Relaxed structures: Fd-3m YIr2(111) on Pnma FeB(001)

2 cells of YIr2(111) on 3 of FeB(001), with [10-1] along [100]; the film is strained by +3.1% and −5.0% in the plane and +1.2% along its normal. The learned potential PET-MAD placed the film on the substrate, for up to three pairs of terminations. DFT then relaxed up to 6 Å on each side of the interface, with the rest of the substrate held and the rest of the film rigid, and the same atoms of each slab alone.

The interface (36 B, 36 Fe, 24 Ir and 12 Y atoms), relaxed in r2SCAN+rVV10:
108
Lattice="0 5.4772 0 -8.7472 0 0 0 0 38.4" pbc="T T F"
Fe -6.56 3.719 6.662
Fe -3.645 3.719 6.662
Fe -0.729 3.719 6.662
B -8.018 5.282 6.681
B -5.103 5.282 6.681
B -2.187 5.282 6.681
B -6.56 0.195 7.612
B -3.645 0.195 7.612
B -0.729 0.195 7.612
Fe -8.018 1.758 7.63
Fe -5.103 1.758 7.63
Fe -2.187 1.758 7.63
B -6.56 2.934 8.714
B -3.645 2.934 8.714
B -0.729 2.934 8.714
Fe -8.018 4.497 8.696
Fe -5.103 4.497 8.696
Fe -2.187 4.497 8.696
B -8.018 2.543 9.646
B -5.103 2.543 9.646
B -2.187 2.543 9.646
Fe -6.56 0.98 9.664
Fe -3.645 0.98 9.664
Fe -0.729 0.98 9.664
Fe -6.56 3.719 10.73
Fe -3.645 3.719 10.73
Fe -0.729 3.719 10.73
B -8.018 5.282 10.748
B -5.103 5.282 10.748
B -2.187 5.282 10.748
B -6.56 0.195 11.68
B -3.645 0.195 11.68
B -0.729 0.195 11.68
Fe -8.018 1.758 11.698
Fe -5.103 1.758 11.698
Fe -2.187 1.758 11.698
B -6.56 2.934 12.782
B -3.645 2.934 12.782
B -0.729 2.934 12.782
Fe -8.018 4.497 12.764
Fe -5.103 4.497 12.764
Fe -2.187 4.497 12.764
Fe -6.559 0.992 13.736
Fe -3.644 0.995 13.744
Fe -0.73 0.988 13.739
B -8.02 2.55 13.71
B -2.183 2.549 13.708
B -5.104 2.554 13.704
Fe -6.562 3.711 14.813
Fe -3.64 3.693 14.813
Fe -0.727 3.714 14.795
B -8.022 5.285 14.814
B -5.098 5.272 14.824
B -2.191 5.282 14.811
B -6.56 0.189 15.714
B -3.648 0.184 15.734
B -0.734 0.181 15.73
Fe -5.094 1.794 15.749
Fe -8.035 1.785 15.759
Fe -2.183 1.788 15.77
Fe -8.022 4.528 16.849
Fe -2.192 4.521 16.828
B -0.725 2.96 16.898
Fe -5.105 4.482 16.868
B -6.574 3.006 17.012
B -3.639 2.976 17.019
Fe -6.618 1.018 17.613
Fe -3.536 0.987 17.698
Fe -0.788 0.954 17.7
B -5.118 2.477 17.817
B -8.029 2.566 17.847
B -2.158 2.574 17.834
Ir -0.731 3.526 19.134
Ir -5.125 1.063 19.51
Y -3.704 3.825 19.661
Y -7.992 0.811 20.016
Ir -1.443 2.261 21.41
Ir -1.454 5.028 21.354
Ir -5.753 2.423 21.545
Ir -8.013 3.633 21.631
Ir -5.787 5.028 21.574
Ir -3.607 0.93 21.679
Y -3.552 3.682 23.086
Y -7.953 0.946 23.195
Ir -2.033 0.927 23.731
Ir -6.5 3.69 23.776
Y -0.633 3.675 24.223
Y -4.957 0.95 24.273
Ir -0.573 0.932 25.921
Ir -7.135 2.304 25.927
Ir -2.757 2.308 25.933
Ir -4.946 3.67 25.921
Ir -7.131 5.047 25.933
Ir -2.761 5.043 25.927
Y -4.929 0.937 27.539
Y -0.556 3.676 27.539
Ir -7.803 0.937 28.144
Ir -3.429 3.676 28.144
Y -1.959 0.938 28.559
Y -6.332 3.677 28.559
Ir -6.293 0.933 30.294
Ir -8.514 2.336 30.291
Ir -4.142 2.277 30.29
Ir -1.92 3.671 30.294
Ir -8.516 5.016 30.29
Ir -4.141 5.074 30.291
Y -1.938 0.934 31.72
Y -6.311 3.672 31.72

The strained slab of Fd-3m YIr2(111) alone (24 Ir and 12 Y atoms), relaxed in r2SCAN+rVV10:
36
Lattice="0 5.4772 0 -8.7472 0 0 0 0 25.6" pbc="T T F"
Ir -5.021 0.963 6.657
Ir -0.648 3.702 6.657
Y -7.97 0.96 7.065
Y -3.596 3.699 7.065
Ir -3.459 0.958 8.624
Ir -7.832 3.696 8.624
Ir -5.697 2.3 8.837
Ir -1.329 2.37 8.838
Ir -1.323 5.039 8.837
Ir -5.702 5.108 8.838
Y -7.876 0.965 10.396
Y -3.502 3.703 10.396
Ir -2.018 0.966 10.958
Ir -6.391 3.704 10.958
Y -4.91 0.964 11.473
Y -0.536 3.703 11.473
Ir -0.557 0.961 13.139
Ir -7.119 2.333 13.145
Ir -4.93 3.699 13.139
Ir -2.745 5.072 13.145
Ir -2.741 2.337 13.15
Ir -7.115 5.076 13.15
Y -4.913 0.966 14.757
Y -0.54 3.705 14.757
Ir -7.787 0.966 15.362
Ir -3.413 3.705 15.362
Y -1.943 0.967 15.776
Y -6.316 3.705 15.776
Ir -6.278 0.962 17.512
Ir -4.126 2.306 17.508
Ir -8.499 2.365 17.508
Ir -1.904 3.7 17.512
Ir -8.5 5.044 17.508
Ir -4.125 5.103 17.508
Y -1.922 0.963 18.938
Y -6.295 3.701 18.938

The interface (36 B, 36 Fe, 24 Ir and 12 Y atoms), relaxed in r2SCAN+rVV10:
108
Lattice="0 5.4772 0 -8.7472 0 0 0 0 38.4" pbc="T T F"
B -8.018 2.543 6.646
B -5.103 2.543 6.646
B -2.187 2.543 6.646
Fe -6.56 0.98 6.664
Fe -3.645 0.98 6.664
Fe -0.729 0.98 6.664
Fe -6.56 3.719 7.73
Fe -3.645 3.719 7.73
Fe -0.729 3.719 7.73
B -8.018 5.282 7.748
B -5.103 5.282 7.748
B -2.187 5.282 7.748
B -6.56 0.195 8.68
B -3.645 0.195 8.68
B -0.729 0.195 8.68
Fe -8.018 1.758 8.698
Fe -5.103 1.758 8.698
Fe -2.187 1.758 8.698
B -6.56 2.934 9.782
B -3.645 2.934 9.782
B -0.729 2.934 9.782
Fe -8.018 4.497 9.764
Fe -5.103 4.497 9.764
Fe -2.187 4.497 9.764
Fe -6.56 0.98 10.732
Fe -3.645 0.98 10.732
Fe -0.729 0.98 10.732
B -8.018 2.543 10.714
B -5.103 2.543 10.714
B -2.187 2.543 10.714
Fe -6.56 3.719 11.798
Fe -3.645 3.719 11.798
Fe -0.729 3.719 11.798
B -8.018 5.282 11.816
B -5.103 5.282 11.816
B -2.187 5.282 11.816
B -6.56 0.195 12.747
B -3.645 0.195 12.747
B -0.729 0.195 12.747
Fe -8.018 1.758 12.765
Fe -5.103 1.758 12.765
Fe -2.187 1.758 12.765
B -6.564 2.935 13.839
B -3.643 2.936 13.821
B -0.73 2.933 13.834
Fe -8.015 4.506 13.835
Fe -5.109 4.502 13.83
Fe -2.184 4.501 13.821
Fe -6.567 0.993 14.831
Fe -3.654 1.005 14.798
Fe -0.716 0.993 14.817
B -8.024 2.545 14.77
B -5.102 2.55 14.761
B -2.186 2.546 14.777
Fe -3.652 3.696 15.815
Fe -0.715 3.701 15.838
B -2.185 5.329 15.813
Fe -6.579 3.655 15.871
B -8.014 5.297 15.914
B -5.117 5.311 15.867
B -3.653 0.215 16.782
B -0.725 0.176 16.838
B -6.566 0.192 16.896
Fe -8.064 1.782 16.882
Fe -5.054 1.811 16.856
Fe -2.194 1.783 16.897
Fe -5.095 4.398 17.715
Fe -2.234 4.529 17.672
Fe -7.947 4.289 17.835
B -0.755 2.937 17.907
B -3.602 2.966 17.893
B -6.577 2.683 18.018
Ir -6.515 0.746 19.051
Ir -2.121 2.994 19.475
Y -0.685 0.536 19.753
Y -5.076 3.129 20.092
Ir -5.004 0.398 21.258
Ir -0.612 3.181 21.5
Ir -7.247 1.745 21.607
Ir -2.865 4.474 21.65
Ir -7.24 4.587 21.622
Ir -2.876 1.756 21.695
Y -0.674 0.404 23.154
Y -5.035 3.122 23.256
Ir -3.625 0.356 23.766
Ir -7.907 3.147 23.755
Y -6.479 0.39 24.248
Y -2.063 3.122 24.282
Ir -2.108 0.374 25.935
Ir -8.67 1.747 25.941
Ir -4.292 1.751 25.947
Ir -6.481 3.113 25.935
Ir -8.666 4.489 25.947
Ir -4.296 4.486 25.941
Y -6.465 0.38 27.553
Y -2.091 3.118 27.553
Ir -0.591 0.38 28.158
Ir -4.964 3.118 28.158
Y -3.494 0.381 28.573
Y -7.867 3.119 28.573
Ir -7.829 0.376 30.308
Ir -5.677 1.72 30.304
Ir -1.302 1.778 30.305
Ir -3.455 3.114 30.308
Ir -5.676 4.517 30.305
Ir -1.304 4.458 30.304
Y -3.473 0.376 31.734
Y -7.846 3.115 31.734

The interface (36 B, 36 Fe, 24 Ir and 12 Y atoms), relaxed in r2SCAN+rVV10:
108
Lattice="0 5.4772 0 -8.7472 0 0 0 0 38.4" pbc="T T F"
Fe -6.56 3.719 7.156
Fe -3.645 3.719 7.156
Fe -0.729 3.719 7.156
B -8.018 5.282 7.174
B -5.103 5.282 7.174
B -2.187 5.282 7.174
B -6.56 0.195 8.105
B -3.645 0.195 8.105
B -0.729 0.195 8.105
Fe -8.018 1.758 8.123
Fe -5.103 1.758 8.123
Fe -2.187 1.758 8.123
B -6.56 2.934 9.207
B -3.645 2.934 9.207
B -0.729 2.934 9.207
Fe -8.018 4.497 9.189
Fe -5.103 4.497 9.189
Fe -2.187 4.497 9.189
B -8.018 2.543 10.139
B -5.103 2.543 10.139
B -2.187 2.543 10.139
Fe -6.56 0.98 10.157
Fe -3.645 0.98 10.157
Fe -0.729 0.98 10.157
Fe -6.56 3.719 11.223
Fe -3.645 3.719 11.223
Fe -0.729 3.719 11.223
B -8.018 5.282 11.241
B -5.103 5.282 11.241
B -2.187 5.282 11.241
B -6.56 0.195 12.173
B -3.645 0.195 12.173
B -0.729 0.195 12.173
Fe -8.018 1.758 12.191
Fe -5.103 1.758 12.191
Fe -2.187 1.758 12.191
B -6.56 2.934 13.275
B -3.645 2.934 13.275
B -0.729 2.934 13.275
Fe -8.018 4.497 13.257
Fe -5.103 4.497 13.257
Fe -2.187 4.497 13.257
Fe -6.561 0.99 14.232
Fe -3.644 0.986 14.229
Fe -0.725 0.992 14.237
B -5.102 2.547 14.208
B -8.016 2.553 14.199
B -2.187 2.55 14.2
Fe -6.555 3.706 15.31
Fe -3.649 3.71 15.295
Fe -0.726 3.698 15.301
B -8.019 5.274 15.314
B -5.102 5.281 15.306
B -2.181 5.278 15.3
B -6.561 0.185 16.213
B -3.643 0.177 16.215
B -0.72 0.177 16.23
Fe -8.021 1.791 16.258
Fe -5.102 1.773 16.27
Fe -2.167 1.783 16.252
Fe -2.173 4.52 17.309
B -3.639 2.941 17.38
Fe -8.005 4.486 17.353
Fe -5.121 4.525 17.353
B -6.57 2.979 17.478
B -0.722 2.958 17.45
Fe -6.59 0.992 18.147
Fe -3.543 0.94 18.16
Fe -0.749 0.985 18.209
B -5.103 2.527 18.295
B -2.186 2.509 18.306
B -8.015 2.509 18.383
Ir -3.691 3.568 19.53
Y -0.795 3.988 19.923
Y -5.069 0.8 20.321
Ir -8.021 1.161 20.251
Y -6.53 3.629 20.578
Y -2.151 1.253 21.004
Ir -8.678 5.201 22.404
Ir -8.691 2.556 22.472
Ir -4.364 2.555 22.505
Ir -2.186 3.922 22.529
Ir -6.573 1.126 22.627
Ir -4.349 5.168 22.686
Y -2.125 1.181 24.234
Y -6.564 3.896 24.153
Ir -4.993 1.223 24.71
Ir -0.706 3.91 24.671
Y -7.946 1.185 25.276
Y -3.572 3.924 25.276
Ir -3.549 1.184 26.945
Ir -5.721 2.54 26.925
Ir -1.346 2.566 26.919
Ir -7.923 3.922 26.945
Ir -5.72 5.305 26.919
Ir -1.347 5.279 26.925
Y -7.874 1.183 28.566
Y -3.501 3.921 28.566
Ir -2.025 1.187 29.057
Ir -6.399 3.925 29.057
Y -4.931 1.183 29.88
Y -0.557 3.921 29.88
Ir -0.576 1.179 31.233
Ir -7.133 2.521 31.174
Ir -2.759 2.583 31.181
Ir -4.949 3.917 31.233
Ir -7.133 5.322 31.181
Ir -2.759 5.26 31.174

The strained slab of Fd-3m YIr2(111) alone (24 Ir and 12 Y atoms), relaxed in r2SCAN+rVV10:
36
Lattice="0 5.4772 0 -8.7472 0 0 0 0 25.6" pbc="T T F"
Y -5.174 1.197 7.013
Y -0.801 3.936 7.013
Ir -8.018 1.197 7.577
Ir -3.645 3.936 7.577
Y -2.135 1.198 8.283
Y -6.509 3.936 8.283
Ir -6.464 1.199 9.704
Ir -2.091 3.938 9.704
Ir -8.655 2.538 9.828
Ir -4.28 2.596 9.829
Ir -8.653 5.335 9.829
Ir -4.281 5.277 9.828
Y -2.115 1.198 11.513
Y -6.489 3.936 11.513
Ir -5.015 1.199 11.947
Ir -0.641 3.937 11.947
Y -7.911 1.198 12.54
Y -3.538 3.936 12.54
Ir -3.514 1.196 14.209
Ir -5.686 2.552 14.189
Ir -1.312 2.579 14.183
Ir -7.888 3.934 14.209
Ir -5.685 5.317 14.183
Ir -1.312 5.291 14.189
Y -7.84 1.195 15.83
Y -3.466 3.934 15.83
Ir -1.99 1.199 16.321
Ir -6.364 3.937 16.321
Y -4.896 1.195 17.144
Y -0.522 3.933 17.144
Ir -7.098 2.533 18.438
Ir -2.725 2.595 18.445
Ir -7.098 5.334 18.445
Ir -2.724 5.272 18.438
Ir -0.541 1.191 18.498
Ir -4.914 3.929 18.498
